Relaxed crystal structures

K2NbCl6 (P4/mnc), relaxed in r2SCAN+rVV10:
{"group": "P4/mnc", "cell": {"a": 6.758, "c": 10.37}, "sites": [["K", "4d", 0, 0.5, 0.25], ["Nb", "2a", 0, 0, 0], ["Cl", "4e", 0, 0, 0.2363], ["Cl", "8h", 0.1974, 0.2962, 0]]}

K2ReCl6 (P4/mnc), relaxed in r2SCAN+rVV10:
{"group": "P4/mnc", "cell": {"a": 6.82, "c": 9.915}, "sites": [["K", "4d", 0, 0.5, 0.25], ["Re", "2a", 0, 0, 0], ["Cl", "4e", 0, 0, 0.2384], ["Cl", "8h", 0.2125, 0.2729, 0]]}

KFeCl4 (I41/a), relaxed in r2SCAN+rVV10:
{"group": "I4_1/a", "origin": 2, "cell": {"a": 6.594, "c": 15.284}, "sites": [["Fe", "4a", 0, 0.25, 0.125], ["K", "4b", 0, 0.25, 0.625], ["Cl", "16f", 0.1359, 0.007, 0.2048]]}

K2AgFeCl6 (P21/c), relaxed in r2SCAN+rVV10:
{"group": "P2_1/n", "cell": {"a": 6.898, "b": 7.118, "c": 9.925, "beta": 90.31}, "sites": [["Fe", "2a", 0, 0, 0], ["Ag", "2d", 0, 0, 0.5], ["K", "4e", 0.5194, 0.9366, 0.2506], ["Cl", "4e", 0.0722, 0.0056, 0.2357], ["Cl", "4e", 0.7162, 0.1875, 0.0369], ["Cl", "4e", 0.1857, 0.2818, 0.9662]]}

K2NaCuCl6 (P21/c), relaxed in r2SCAN+rVV10:
{"group": "P2_1/n", "cell": {"a": 6.93, "b": 7.037, "c": 9.929, "beta": 90.08}, "sites": [["Cu", "2a", 0, 0, 0], ["Na", "2d", 0, 0, 0.5], ["K", "4e", 0.5151, 0.943, 0.2509], ["Cl", "4e", 0.0668, 0.001, 0.2316], ["Cl", "4e", 0.7236, 0.187, 0.0358], ["Cl", "4e", 0.1842, 0.2773, 0.9698]]}

KTlMnCl6 (Pc), relaxed in r2SCAN+rVV10:
{"group": "Pn", "cell": {"a": 6.758, "b": 7.106, "c": 9.803, "beta": 89.91}, "sites": [["Mn", "2a", 0, 0.252, 0], ["Tl", "2a", -0.0016, 0.255, 0.5053], ["K", "2a", 0.5227, 0.1691, 0.2531], ["Cl", "2a", 0.0884, 0.2757, 0.2451], ["Cl", "2a", 0.879, 0.2399, 0.7588], ["Cl", "2a", 0.7006, 0.4405, 0.0514], ["Cl", "2a", 0.3074, 0.0649, 0.952], ["Cl", "2a", 0.1859, 0.5413, 0.949], ["Cl", "2a", 0.8206, 0.9473, 0.052]]}

K2FeAuCl6 (P21/c), relaxed in r2SCAN+rVV10:
{"group": "P2_1/n", "cell": {"a": 7.17, "b": 8.371, "c": 8.565, "beta": 96.22}, "sites": [["Fe", "2a", 0, 0, 0], ["Au", "2d", 0, 0, 0.5], ["K", "4e", 0.5495, 0.899, 0.2689], ["Cl", "4e", 0.1434, 0.0523, 0.2791], ["Cl", "4e", 0.7223, 0.128, 0.0474], ["Cl", "4e", 0.1265, 0.246, 0.9322]]}

K2CuFeCl6 (P4/mnc), relaxed in r2SCAN+rVV10:
{"group": "P4/mnc", "cell": {"a": 6.648, "c": 10.224}, "sites": [["K", "4d", 0, 0.5, 0.25], ["Cu", "2a", 0, 0, 0], ["Fe", "2b", 0, 0, 0.5], ["Cl", "4e", 0, 0, 0.265], ["Cl", "8h", 0.1997, 0.2966, 0]]}

K4Ru3Cl12 (R-3m), relaxed in r2SCAN+rVV10:
{"group": "R-3m", "cell": {"a": 6.859, "c": 33.829}, "sites": [["Ru", "3a", 0, 0, 0], ["Ru", "6c", 0, 0, 0.081], ["K", "6c", 0, 0, 0.1981], ["K", "6c", 0, 0, 0.3843], ["Cl", "18h", 0.8347, 0.1653, 0.0395], ["Cl", "18h", 0.1603, 0.8397, 0.121]]}

KTcCl4 (Cm), relaxed in r2SCAN:
{"group": "Cm", "cell": {"a": 12.284, "b": 7.056, "c": 11.636, "beta": 107.24}, "sites": [["K", "2a", 0, 0, 0], ["K", "2a", 0.1995, 0, 0.5337], ["K", "2a", 0.5931, 0, 0.7872], ["Tc", "2a", 0.7086, 0, 0.1451], ["Tc", "2a", 0.8046, 0, 0.4001], ["Tc", "2a", 0.8878, 0, 0.629], ["Cl", "2a", 0.0831, 0, 0.7415], ["Cl", "2a", 0.514, 0, 0.0421], ["Cl", "2a", 0.6819, 0, 0.5313], ["Cl", "2a", 0.9109, 0, 0.2557], ["Cl", "4b", 0.1797, 0.2582, 0.2835], ["Cl", "4b", 0.24, 0.2638, 0.0179], ["Cl", "4b", 0.3539, 0.2613, 0.7568], ["Cl", "4b", 0.4313, 0.2483, 0.5051]]}

K2CuFeCl6 (P21), relaxed in r2SCAN+rVV10:
{"group": "P2_1", "cell": {"a": 3.813, "b": 13.841, "c": 8.634, "beta": 92.18}, "sites": [["K", "2a", 0.7579, 0.1705, 0.3061], ["K", "2a", 0.236, 0.8236, 0.1848], ["Cu", "2a", 0.2358, 0.048, 0.9197], ["Fe", "2a", 0.7606, 0.9488, 0.5922], ["Cl", "2a", 0.2574, 0.2, 0.0236], ["Cl", "2a", 0.7088, 0.9913, 0.077], ["Cl", "2a", 0.8089, 0.0999, 0.7202], ["Cl", "2a", 0.7423, 0.7956, 0.481], ["Cl", "2a", 0.2556, 0.0032, 0.4266], ["Cl", "2a", 0.2626, 0.9015, 0.7764]]}

K2CuFeCl6 (C2/m), relaxed in r2SCAN+rVV10:
{"group": "C2/m", "cell": {"a": 11.567, "b": 6.902, "c": 5.951, "beta": 97.05}, "sites": [["K", "4i", 0.3409, 0, 0.2515], ["Cu", "2a", 0, 0, 0], ["Fe", "2c", 0, 0, 0.5], ["Cl", "4i", 0.1596, 0, 0.8014], ["Cl", "8j", 0.0902, 0.2463, 0.2906]]}
